Relaxed surfaces of CuLiO2 (C2/m)

Miller indices refer to the conventional cell with roughly a = 15.9 Å, b = 2.7 Å, c = 5.5 Å, beta = 102.4°. A slab's termination, or an adsorbate's site, needn't be the most stable one. Unless it was free, the lattice is the bulk crystal's, which may come from another functional.

A (100) slab (6 Cu, 6 Li and 12 O atoms), relaxed in r2SCAN+rVV10:
24
Lattice="2.6757 0 0 0 5.4256 0 0 0 27.4929" pbc="T T F"
O 0 2.419 7.025
Cu 1.338 3.632 7.225
Li 1.338 0.936 7.444
O 0 4.838 7.507
O 1.338 1.055 9.479
Cu 0 2.254 9.791
Li 0 4.969 9.787
O 1.338 3.455 10.097
Li 1.338 3.588 12.117
O 0 5.096 12.087
Cu 1.338 0.877 12.377
O 0 2.113 12.543
O 1.338 0.799 14.95
Cu 0 2.035 15.116
O 1.338 3.242 15.406
Li 0 4.75 15.376
O 0 4.883 17.396
Cu 1.338 0.658 17.702
Li 1.338 3.369 17.705
O 0 1.857 18.014
Li 0 1.976 20.049
O 1.338 3.5 19.986
Cu 0 4.705 20.268
O 1.338 0.493 20.468
